Relaxed point defects in CoIr3 (I4/mmm)

Each is one defect in a periodic cell, named by the atoms that it adds and removes. Nearby atoms may have rearranged, and its site needn't be the most stable one. Unless it was free, the lattice is the bulk crystal's, which may come from another functional.

One Co vacancy (Co15Ir48, net moment 38.4 μB), relaxed in r2SCAN:
63
Lattice="0 7.6085 7.4943 7.6085 0 7.4943 15.2169 15.2169 14.9886" pbc="T T T"
Ir 3.804 0 3.747
Co 1.903 1.903 3.747
Ir 0 3.804 3.747
Ir 3.804 3.804 3.747
Ir 3.807 1.902 5.622
Ir 1.902 3.807 5.622
Ir 5.707 3.802 5.622
Ir 3.802 5.707 5.622
Ir 5.718 1.89 7.494
Co 3.804 3.804 7.494
Co 7.608 3.787 7.494
Ir 1.89 5.718 7.494
Ir 5.705 5.705 7.494
Co 3.787 7.608 7.494
Co 7.608 7.608 7.494
Ir 5.707 3.802 9.367
Ir 9.51 3.802 9.367
Ir 3.802 5.707 9.367
Ir 7.608 5.704 9.366
Ir 5.704 7.608 9.366
Ir 3.802 9.51 9.367
Co 5.706 5.706 11.241
Co 9.511 5.706 11.241
Ir 7.608 7.608 11.243
Ir 11.413 7.608 11.241
Co 5.706 9.511 11.241
Co 9.511 9.511 11.241
Ir 7.608 11.413 11.241
Ir 11.413 11.413 11.241
Ir 7.608 5.72 13.117
Ir 5.72 7.608 13.117
Ir 9.497 7.608 13.117
Ir 13.313 7.608 13.117
Ir 7.608 9.497 13.117
Ir 11.41 9.51 13.116
Ir 9.51 11.41 13.116
Ir 13.315 11.415 13.116
Ir 7.608 13.313 13.117
Ir 11.415 13.315 13.116
Ir 9.499 9.499 14.989
Ir 13.314 9.511 14.989
Co 11.413 11.413 14.989
Co 15.217 11.43 14.989
Ir 9.511 13.314 14.989
Ir 13.326 13.326 14.989
Co 11.43 15.217 14.989
Ir 15.217 9.512 16.86
Ir 13.315 11.415 16.861
Ir 17.119 11.415 16.861
Ir 11.415 13.315 16.861
Ir 15.217 13.328 16.86
Ir 9.512 15.217 16.86
Ir 13.328 15.217 16.86
Ir 17.105 15.217 16.86
Ir 11.415 17.119 16.861
Ir 15.217 17.105 16.86
Co 13.314 13.314 18.736
Co 17.12 13.314 18.736
Ir 15.217 15.217 18.734
Co 13.314 17.12 18.736
Ir 17.121 15.217 20.611
Ir 15.217 17.121 20.611
Ir 17.12 17.12 22.483

Cu in place of one Co atom (Co15CuIr48, net moment 38.5 μB), relaxed in r2SCAN:
64
Lattice="0 7.6085 7.4943 7.6085 0 7.4943 15.2169 15.2169 14.9886" pbc="T T T"
Co 1.906 1.904 3.749
Ir 0.004 3.806 3.749
Ir 3.807 1.905 5.622
Ir 1.906 3.806 5.622
Ir 3.809 5.708 5.622
Ir 5.702 1.912 7.496
Co 3.808 3.807 7.496
Ir 1.914 5.701 7.496
Ir 5.71 5.709 7.496
Ir 5.71 3.807 9.369
Ir 3.809 5.708 9.369
Ir 7.612 5.708 9.366
Ir 5.709 7.611 9.366
Co 5.71 5.709 11.242
Co 9.514 5.709 11.242
Ir 3.808 7.611 11.243
Ir 7.613 7.611 11.239
Co 5.711 9.513 11.242
Co 9.514 9.512 11.243
Ir 7.612 11.415 11.243
Ir 7.612 5.703 13.101
Ir 5.705 7.611 13.101
Ir 9.52 7.611 13.1
Ir 13.318 7.611 13.119
Ir 7.612 9.519 13.1
Ir 11.417 9.513 13.117
Ir 5.71 11.416 13.116
Ir 9.515 11.416 13.116
Ir 7.612 13.316 13.119
Ir 11.416 13.317 13.116
Cu 7.613 7.611 14.99
Co 11.41 7.611 14.99
Ir 9.522 9.52 14.99
Ir 13.319 9.513 14.99
Co 7.612 11.409 14.99
Co 11.417 11.415 14.99
Ir 9.514 13.317 14.99
Ir 13.311 13.309 14.99
Ir 11.417 9.513 16.863
Ir 15.221 9.513 16.861
Ir 9.515 11.416 16.864
Ir 13.318 11.414 16.864
Ir 11.416 13.317 16.864
Ir 15.221 13.311 16.879
Ir 9.515 15.219 16.861
Ir 13.313 15.219 16.879
Ir 17.129 15.219 16.88
Ir 15.221 17.127 16.88
Ir 11.417 11.415 18.737
Co 13.319 13.317 18.738
Co 17.123 13.317 18.737
Ir 11.417 15.219 18.737
Ir 15.221 15.219 18.741
Co 13.319 17.121 18.738
Ir 17.124 15.219 20.614
Ir 15.221 17.122 20.614
Ir 13.318 19.022 20.611
Co 15.221 15.219 22.484
Co 19.031 15.219 22.484
Ir 17.123 17.121 22.484
Co 15.221 19.03 22.484
Ir 19.024 17.122 24.358
Ir 17.123 19.022 24.358
Ir 19.025 19.023 26.231

Cu in place of one Ir atom (Co16CuIr47, net moment 40.5 μB), relaxed in r2SCAN:
64
Lattice="0 7.6085 7.4943 7.6085 0 7.4943 15.2169 15.2169 14.9886" pbc="T T T"
Co 1.913 1.904 3.755
Ir 5.712 0.002 5.627
Ir 3.817 1.904 5.63
Ir 1.906 3.805 5.618
Ir 5.712 3.807 5.626
Ir 0.004 5.7 5.614
Ir 3.808 5.708 5.622
Co 3.807 3.808 7.498
Ir 1.907 5.704 7.492
Ir 5.71 5.713 7.492
Co 3.81 7.609 7.498
Cu 7.612 1.904 9.369
Ir 5.709 3.808 9.369
Ir 3.808 5.709 9.369
Ir 7.612 5.7 9.363
Ir 1.908 7.609 9.369
Ir 5.712 7.613 9.369
Ir 9.512 7.613 9.369
Ir 3.799 9.513 9.375
Ir 7.612 9.513 9.369
Ir 7.612 3.809 11.228
Co 5.709 5.71 11.241
Co 9.516 5.709 11.241
Ir 3.813 7.61 11.247
Ir 7.612 7.612 11.247
Ir 11.412 7.61 11.247
Co 5.713 9.513 11.242
Co 9.511 9.513 11.243
Ir 3.813 11.415 11.246
Ir 7.612 11.413 11.246
Ir 11.412 11.415 11.247
Ir 9.513 7.61 13.121
Ir 7.612 9.513 13.131
Ir 11.408 9.513 13.125
Ir 9.513 11.415 13.121
Co 7.612 7.604 14.984
Ir 9.517 9.513 15.005
Ir 13.321 9.513 14.986
Co 7.612 11.421 14.984
Co 11.418 11.416 14.992
Ir 9.515 13.321 14.986
Ir 13.318 13.312 14.986
Co 11.416 15.218 14.992
Ir 9.516 11.416 16.863
Ir 13.321 11.413 16.864
Ir 17.121 11.413 16.863
Ir 11.417 13.317 16.864
Ir 15.221 13.326 16.857
Ir 13.317 15.218 16.863
Ir 11.425 17.121 16.87
Co 13.317 13.316 18.735
Co 17.124 13.316 18.735
Ir 15.221 15.217 18.722
Co 13.312 17.121 18.744
Ir 15.221 13.325 20.603
Ir 19.025 13.317 20.611
Ir 13.318 15.221 20.606
Ir 17.123 15.221 20.606
Ir 15.221 17.121 20.596
Ir 13.318 19.022 20.606
Co 15.221 15.222 22.485
Ir 17.121 17.121 22.481
Ir 20.925 17.121 22.499
Co 15.221 19.02 22.485

Hf in place of one Co atom (Co15HfIr48, net moment 38.1 μB), relaxed in r2SCAN:
64
Lattice="0 7.6085 7.4943 7.6085 0 7.4943 15.2169 15.2169 14.9886" pbc="T T T"
Hf 0 0 0
Ir 3.804 0 3.747
Ir 0 3.804 3.747
Ir 3.804 3.804 3.747
Ir 3.802 1.903 5.618
Ir 1.903 3.802 5.618
Ir 5.682 1.927 7.494
Co 3.804 3.804 7.494
Co 7.608 3.8 7.494
Ir 1.927 5.682 7.494
Ir 5.705 5.705 7.494
Co 3.8 7.608 7.494
Co 7.608 7.608 7.494
Ir 5.706 3.807 9.371
Ir 9.511 3.807 9.371
Ir 3.807 5.706 9.371
Ir 7.608 5.707 9.364
Ir 5.707 7.608 9.364
Ir 3.807 9.511 9.371
Co 5.706 5.706 11.237
Co 9.511 5.706 11.237
Ir 7.608 7.608 11.229
Ir 11.413 7.608 11.241
Co 5.706 9.511 11.237
Co 9.511 9.511 11.237
Ir 7.608 11.413 11.241
Ir 11.413 11.413 11.241
Ir 7.608 5.68 13.07
Ir 11.415 5.706 13.112
Ir 5.68 7.608 13.07
Ir 9.537 7.608 13.07
Ir 13.315 7.608 13.119
Ir 7.608 9.537 13.07
Ir 11.415 9.511 13.112
Ir 5.706 11.415 13.112
Ir 9.511 11.415 13.112
Ir 7.608 13.315 13.119
Ir 9.535 9.535 14.989
Ir 13.313 9.512 14.989
Co 11.413 11.413 14.989
Co 15.217 11.417 14.989
Ir 9.512 13.313 14.989
Ir 13.29 13.29 14.989
Co 11.417 15.217 14.989
Ir 15.217 9.51 16.858
Ir 13.314 11.41 16.865
Ir 17.12 11.41 16.865
Ir 11.41 13.314 16.865
Ir 15.217 13.289 16.908
Ir 9.51 15.217 16.858
Ir 13.289 15.217 16.908
Ir 17.145 15.217 16.908
Ir 11.41 17.12 16.865
Ir 15.217 17.145 16.908
Co 13.314 13.314 18.74
Co 17.119 13.314 18.74
Ir 15.217 15.217 18.748
Co 13.314 17.119 18.74
Co 17.119 17.119 18.74
Ir 19.019 13.314 20.607
Ir 17.119 15.217 20.613
Ir 15.217 17.119 20.613
Ir 13.314 19.019 20.607
Ir 17.121 17.121 22.483

Hf in place of one Ir atom (Co16HfIr47, net moment 41.1 μB), relaxed in r2SCAN:
64
Lattice="0 7.6085 7.4943 7.6085 0 7.4943 15.2169 15.2169 14.9886" pbc="T T T"
Co 1.948 1.948 3.747
Ir 3.804 3.804 3.747
Ir 3.803 1.902 5.617
Ir 1.902 3.803 5.617
Ir 5.701 1.907 7.491
Co 3.804 3.804 7.494
Co 7.608 3.804 7.494
Ir 1.907 5.701 7.491
Ir 5.701 5.701 7.497
Co 3.804 7.608 7.494
Ir 7.608 1.934 9.34
Ir 1.934 7.608 9.34
Ir 9.511 3.803 9.371
Ir 7.608 5.708 9.365
Ir 5.708 7.608 9.365
Ir 3.803 9.511 9.371
Co 5.708 5.708 11.241
Co 9.509 5.708 11.241
Ir 7.608 7.608 11.241
Co 5.708 9.509 11.241
Co 9.509 9.509 11.241
Ir 11.413 11.413 11.241
Ir 11.414 5.706 13.112
Ir 9.509 7.608 13.118
Ir 13.283 7.608 13.143
Ir 7.608 9.509 13.118
Ir 11.414 9.511 13.112
Ir 5.706 11.414 13.112
Ir 9.511 11.414 13.112
Ir 7.608 13.283 13.143
Ir 9.516 9.516 14.986
Ir 13.309 9.516 14.992
Co 11.413 11.413 14.989
Co 15.217 11.413 14.989
Ir 9.516 13.309 14.992
Ir 13.309 13.309 14.986
Co 11.413 15.217 14.989
Co 15.217 15.217 15.01
Ir 15.217 13.283 16.834
Ir 13.283 15.217 16.834
Ir 15.217 9.509 16.859
Ir 13.315 11.414 16.866
Ir 17.119 11.414 16.866
Ir 11.414 13.315 16.866
Ir 9.509 15.217 16.859
Ir 11.414 17.119 16.866
Ir 15.217 11.426 18.736
Co 13.269 13.269 18.736
Co 17.165 13.269 18.736
Ir 11.426 15.217 18.736
Hf 15.217 15.217 18.736
Ir 19.008 15.217 18.736
Co 13.269 17.165 18.736
Ir 15.217 19.008 18.736
Ir 19.02 13.315 20.606
Ir 17.151 15.217 20.637
Ir 20.925 15.217 20.613
Ir 15.217 17.151 20.637
Ir 13.315 19.02 20.606
Ir 15.217 20.925 20.613
Co 15.217 15.217 22.462
Ir 17.124 17.124 22.486
Ir 20.923 19.02 24.36
Ir 19.02 20.923 24.36

Bi in place of one Co atom (BiCo15Ir48, net moment 38.5 μB), relaxed in r2SCAN:
64
Lattice="0 7.6085 7.4943 7.6085 0 7.4943 15.2169 15.2169 14.9886" pbc="T T T"
Bi 0 0 0
Ir 3.804 0 3.747
Ir 0 3.804 3.747
Ir 3.804 3.804 3.747
Ir 3.794 1.905 5.614
Ir 1.905 3.794 5.614
Ir 5.641 1.968 7.494
Co 3.804 3.804 7.494
Co 7.608 3.811 7.494
Ir 1.968 5.641 7.494
Ir 5.708 5.708 7.494
Co 3.811 7.608 7.494
Co 7.608 7.608 7.494
Ir 5.704 3.815 9.374
Ir 9.513 3.815 9.374
Ir 3.815 5.704 9.374
Ir 7.608 5.71 9.362
Ir 5.71 7.608 9.362
Ir 3.815 9.513 9.374
Co 5.706 5.706 11.238
Co 9.511 5.706 11.238
Ir 7.608 7.608 11.232
Ir 11.413 7.608 11.241
Co 5.706 9.511 11.238
Co 9.511 9.511 11.238
Ir 7.608 11.413 11.241
Ir 11.413 11.413 11.241
Ir 7.608 5.653 13.048
Ir 5.653 7.608 13.048
Ir 9.564 7.608 13.048
Ir 7.608 9.564 13.048
Ir 11.423 5.704 13.109
Ir 13.319 7.608 13.121
Ir 11.423 9.513 13.109
Ir 5.704 11.423 13.109
Ir 9.513 11.423 13.109
Ir 7.608 13.319 13.121
Ir 13.317 9.508 14.989
Ir 9.576 9.576 14.989
Co 11.413 11.413 14.989
Co 15.217 11.406 14.989
Ir 13.249 13.249 14.989
Ir 9.508 13.317 14.989
Co 11.406 15.217 14.989
Ir 15.217 9.507 16.857
Ir 13.312 11.402 16.869
Ir 17.122 11.402 16.869
Ir 11.402 13.312 16.869
Ir 15.217 13.261 16.929
Ir 9.507 15.217 16.857
Ir 13.261 15.217 16.929
Ir 17.173 15.217 16.929
Ir 11.402 17.122 16.869
Ir 15.217 17.173 16.929
Co 13.315 13.315 18.739
Co 17.119 13.315 18.739
Ir 15.217 15.217 18.745
Co 13.315 17.119 18.739
Co 17.119 17.119 18.739
Ir 19.011 13.312 20.603
Ir 17.115 15.217 20.615
Ir 15.217 17.115 20.615
Ir 13.312 19.011 20.603
Ir 17.117 17.117 22.483

Bi in place of one Ir atom (BiCo16Ir47, net moment 40.4 μB), relaxed in r2SCAN:
64
Lattice="0 7.6085 7.4943 7.6085 0 7.4943 15.2169 15.2169 14.9886" pbc="T T T"
Bi 0 1.902 1.874
Co 1.986 1.902 3.816
Ir 3.807 1.902 5.613
Ir 1.907 3.804 5.618
Ir 5.707 3.809 5.624
Ir 3.804 5.706 5.621
Ir 1.91 5.692 7.488
Ir 5.698 5.72 7.488
Ir 5.649 3.862 9.368
Ir 3.804 5.706 9.368
Ir 7.608 5.705 9.364
Ir 1.96 7.551 9.368
Ir 5.715 7.617 9.368
Ir 9.502 7.617 9.368
Ir 3.803 9.511 9.371
Ir 7.608 9.511 9.368
Co 5.707 5.709 11.242
Co 9.51 5.709 11.242
Ir 3.818 7.601 11.247
Ir 7.608 7.611 11.247
Ir 11.399 7.601 11.247
Co 5.713 9.511 11.242
Co 9.504 9.511 11.242
Ir 7.608 11.41 11.247
Ir 7.608 3.867 11.271
Ir 9.51 7.604 13.118
Ir 13.31 7.609 13.112
Ir 7.608 9.511 13.122
Ir 11.41 9.511 13.107
Ir 9.51 11.417 13.118
Ir 13.31 11.412 13.112
Ir 7.608 13.318 13.123
Ir 11.413 13.315 13.115
Co 7.608 11.497 14.919
Co 11.416 7.609 14.988
Ir 9.573 9.511 14.959
Ir 13.317 9.511 14.983
Co 11.416 11.412 14.988
Ir 9.518 13.329 14.983
Ir 13.307 13.301 14.983
Ir 13.323 11.404 16.862
Ir 17.11 11.404 16.862
Ir 9.568 11.47 16.862
Ir 11.413 13.315 16.862
Ir 15.217 13.316 16.859
Ir 13.257 15.159 16.862
Ir 11.414 17.119 16.866
Ir 11.427 11.421 18.742
Ir 19.007 11.421 18.742
Co 13.316 13.312 18.736
Co 17.118 13.312 18.736
Ir 15.217 15.154 18.766
Co 13.23 17.119 18.805
Ir 17.124 15.217 20.606
Ir 20.924 15.212 20.612
Ir 15.217 17.119 20.602
Ir 15.217 20.921 20.617
Co 15.217 22.741 22.414
Co 15.217 15.223 22.482
Co 19.018 15.218 22.483
Ir 17.117 17.119 22.477
Ir 20.86 17.119 22.453
Co 15.217 19.015 22.482
Co 19.018 19.02 22.483

Pt in place of one Co atom (Co15Ir48Pt, net moment 38.2 μB), relaxed in r2SCAN:
64
Lattice="0 7.6085 7.4943 7.6085 0 7.4943 15.2169 15.2169 14.9886" pbc="T T T"
Pt 0 0 0
Ir 3.804 0 3.747
Ir 0 3.804 3.747
Ir 3.804 3.804 3.747
Ir 5.705 3.81 5.621
Ir 3.81 5.705 5.621
Ir 5.691 1.917 7.494
Co 3.804 3.804 7.494
Co 7.608 3.809 7.494
Ir 1.917 5.691 7.494
Ir 5.709 5.709 7.494
Co 3.809 7.608 7.494
Co 7.608 7.608 7.494
Ir 5.705 3.81 9.367
Ir 3.81 5.705 9.367
Ir 7.608 5.706 9.366
Ir 5.706 7.608 9.366
Co 5.707 5.707 11.238
Co 9.51 5.707 11.238
Ir 7.608 7.608 11.234
Ir 11.413 7.608 11.241
Co 5.707 9.51 11.238
Co 9.51 9.51 11.238
Ir 7.608 11.413 11.241
Ir 11.413 11.413 11.241
Ir 7.608 5.682 13.087
Ir 5.682 7.608 13.087
Ir 9.535 7.608 13.087
Ir 13.315 7.608 13.117
Ir 7.608 9.535 13.087
Ir 11.418 9.512 13.115
Ir 9.512 11.418 13.115
Ir 13.314 11.407 13.115
Ir 7.608 13.315 13.117
Ir 11.407 13.314 13.115
Ir 9.526 9.526 14.989
Ir 13.317 9.508 14.989
Co 11.413 11.413 14.989
Co 15.217 11.408 14.989
Ir 9.508 13.317 14.989
Ir 13.3 13.3 14.989
Co 11.408 15.217 14.989
Ir 11.418 9.512 16.862
Ir 15.217 9.51 16.86
Ir 9.512 11.418 16.862
Ir 13.314 11.407 16.862
Ir 11.407 13.314 16.862
Ir 15.217 13.291 16.89
Ir 9.51 15.217 16.86
Ir 13.291 15.217 16.89
Ir 17.143 15.217 16.89
Ir 15.217 17.143 16.89
Co 13.315 13.315 18.739
Co 17.119 13.315 18.739
Ir 15.217 15.217 18.743
Co 13.315 17.119 18.739
Co 17.119 17.119 18.739
Ir 17.119 15.217 20.611
Ir 15.217 17.119 20.611
Ir 19.016 17.12 20.61
Ir 17.12 19.016 20.61
Ir 17.116 17.116 22.483
Ir 19.016 17.12 24.356
Ir 17.12 19.016 24.356

Pt in place of one Ir atom (Co16Ir47Pt, net moment 40.8 μB), relaxed in r2SCAN:
64
Lattice="0 7.6085 7.4943 7.6085 0 7.4943 15.2169 15.2169 14.9886" pbc="T T T"
Pt 0.004 1.904 1.875
Co 1.915 1.904 3.761
Ir 3.811 1.904 5.624
Ir 1.907 3.805 5.622
Ir 0.004 5.706 5.621
Ir 3.808 5.708 5.622
Co 3.805 3.808 7.495
Ir 1.906 5.705 7.495
Ir 5.71 5.712 7.495
Co 3.811 7.609 7.495
Ir 5.697 3.819 9.369
Ir 3.808 5.709 9.369
Ir 7.612 5.708 9.365
Ir 1.919 7.598 9.369
Ir 5.712 7.613 9.369
Ir 3.807 9.513 9.373
Ir 7.612 3.827 11.248
Co 5.708 5.712 11.243
Co 9.516 5.712 11.243
Ir 3.811 7.611 11.244
Ir 7.612 7.612 11.243
Ir 11.413 7.61 11.244
Co 5.713 9.513 11.243
Co 9.512 9.513 11.243
Ir 3.811 11.415 11.244
Ir 7.612 11.414 11.243
Ir 11.413 11.415 11.244
Ir 5.711 7.61 13.116
Ir 9.514 7.61 13.116
Ir 7.612 9.513 13.122
Ir 11.414 9.513 13.118
Ir 5.711 11.416 13.116
Ir 9.514 11.416 13.116
Ir 11.417 13.317 13.117
Co 7.612 7.602 14.977
Ir 9.535 9.513 14.985
Ir 13.32 9.513 14.99
Co 7.612 11.423 14.977
Co 11.42 11.416 14.99
Ir 9.514 13.32 14.989
Ir 13.318 13.313 14.989
Co 11.413 15.217 14.99
Ir 15.221 9.513 16.864
Ir 9.527 11.428 16.863
Ir 13.321 11.413 16.864
Ir 17.121 11.413 16.863
Ir 11.417 13.317 16.864
Ir 15.221 13.318 16.859
Ir 9.513 15.221 16.863
Ir 13.306 15.206 16.863
Ir 11.417 17.121 16.868
Co 13.317 13.314 18.737
Co 17.125 13.314 18.737
Ir 15.221 15.198 18.742
Co 13.31 17.121 18.75
Ir 15.221 13.32 20.609
Ir 13.318 15.22 20.611
Ir 17.124 15.22 20.61
Ir 15.221 17.121 20.606
Ir 13.318 19.022 20.61
Co 15.221 15.222 22.484
Ir 17.122 17.121 22.484
Ir 20.906 17.121 22.479
Co 15.221 19.02 22.484

Zr in place of one Co atom (Co15Ir48Zr, net moment 38.1 μB), relaxed in r2SCAN:
64
Lattice="0 7.6085 7.4943 7.6085 0 7.4943 15.2169 15.2169 14.9886" pbc="T T T"
Zr 0 0 0
Ir 3.804 0 3.747
Ir 0 3.804 3.747
Ir 3.804 3.804 3.747
Ir 3.801 1.903 5.618
Ir 1.903 3.801 5.618
Ir 5.678 1.931 7.494
Co 3.804 3.804 7.494
Co 7.608 3.799 7.494
Ir 1.931 5.678 7.494
Ir 5.705 5.705 7.494
Co 3.799 7.608 7.494
Co 7.608 7.608 7.494
Ir 5.706 3.807 9.371
Ir 9.511 3.807 9.371
Ir 3.807 5.706 9.371
Ir 7.608 5.707 9.364
Ir 5.707 7.608 9.364
Ir 3.807 9.511 9.371
Co 5.706 5.706 11.237
Co 9.511 5.706 11.237
Ir 7.608 7.608 11.23
Ir 11.413 7.608 11.241
Co 5.706 9.511 11.237
Co 9.511 9.511 11.237
Ir 7.608 11.413 11.241
Ir 11.413 11.413 11.241
Ir 7.608 5.678 13.067
Ir 11.416 5.706 13.112
Ir 5.678 7.608 13.067
Ir 9.539 7.608 13.067
Ir 13.315 7.608 13.119
Ir 7.608 9.539 13.067
Ir 11.416 9.511 13.112
Ir 5.706 11.416 13.112
Ir 9.511 11.416 13.112
Ir 7.608 13.315 13.119
Ir 9.539 9.539 14.989
Ir 13.313 9.512 14.989
Co 11.413 11.413 14.989
Co 15.217 11.417 14.989
Ir 9.512 13.313 14.989
Ir 13.286 13.286 14.989
Co 11.417 15.217 14.989
Ir 15.217 9.51 16.858
Ir 13.314 11.41 16.865
Ir 17.12 11.41 16.865
Ir 11.41 13.314 16.865
Ir 15.217 13.286 16.91
Ir 9.51 15.217 16.858
Ir 13.286 15.217 16.91
Ir 17.148 15.217 16.91
Ir 11.41 17.12 16.865
Ir 15.217 17.148 16.91
Co 13.315 13.315 18.74
Co 17.119 13.315 18.74
Ir 15.217 15.217 18.747
Co 13.315 17.119 18.74
Co 17.119 17.119 18.74
Ir 19.018 13.314 20.606
Ir 17.118 15.217 20.613
Ir 15.217 17.118 20.613
Ir 13.314 19.018 20.606
Ir 17.121 17.121 22.483

Zr in place of one Ir atom (Co16Ir47Zr, net moment 41.1 μB), relaxed in r2SCAN:
64
Lattice="0 7.6085 7.4943 7.6085 0 7.4943 15.2169 15.2169 14.9886" pbc="T T T"
Co 1.951 1.951 3.747
Ir 3.804 3.804 3.747
Ir 5.707 0 5.623
Ir 3.803 1.902 5.617
Ir 1.902 3.803 5.617
Ir 0 5.707 5.623
Ir 5.7 1.908 7.489
Co 3.804 3.804 7.494
Co 7.608 3.804 7.494
Ir 1.908 5.7 7.489
Ir 5.7 5.7 7.499
Co 3.804 7.608 7.494
Ir 7.608 1.937 9.332
Ir 1.937 7.608 9.332
Ir 9.511 3.803 9.372
Ir 7.608 5.707 9.366
Ir 5.707 7.608 9.366
Ir 3.803 9.511 9.372
Co 5.708 5.708 11.241
Co 9.509 5.708 11.241
Ir 7.608 7.608 11.241
Co 5.708 9.509 11.241
Co 9.509 9.509 11.241
Ir 11.413 11.413 11.241
Ir 11.414 5.706 13.111
Ir 9.51 7.608 13.117
Ir 7.608 9.51 13.117
Ir 11.414 9.511 13.111
Ir 5.706 11.414 13.111
Ir 9.511 11.414 13.111
Ir 13.28 7.608 13.151
Ir 7.608 13.28 13.151
Ir 9.517 9.517 14.984
Ir 13.309 9.517 14.994
Co 11.413 11.413 14.989
Co 15.217 11.413 14.989
Ir 9.517 13.309 14.994
Ir 13.309 13.309 14.984
Co 11.413 15.217 14.989
Co 15.217 15.217 15.01
Ir 15.217 13.28 16.826
Ir 13.28 15.217 16.826
Ir 15.217 9.51 16.86
Ir 13.315 11.414 16.866
Ir 17.119 11.414 16.866
Ir 11.414 13.315 16.866
Ir 9.51 15.217 16.86
Ir 11.414 17.119 16.866
Ir 15.217 11.43 18.736
Co 13.266 13.266 18.736
Co 17.168 13.266 18.736
Ir 11.43 15.217 18.736
Zr 15.217 15.217 18.736
Ir 19.004 15.217 18.736
Co 13.266 17.168 18.736
Ir 15.217 19.004 18.736
Ir 19.02 13.315 20.605
Ir 17.154 15.217 20.645
Ir 15.217 17.154 20.645
Ir 13.315 19.02 20.605
Co 15.217 15.217 22.462
Ir 17.125 17.125 22.488
Ir 20.923 19.02 24.36
Ir 19.02 20.923 24.36
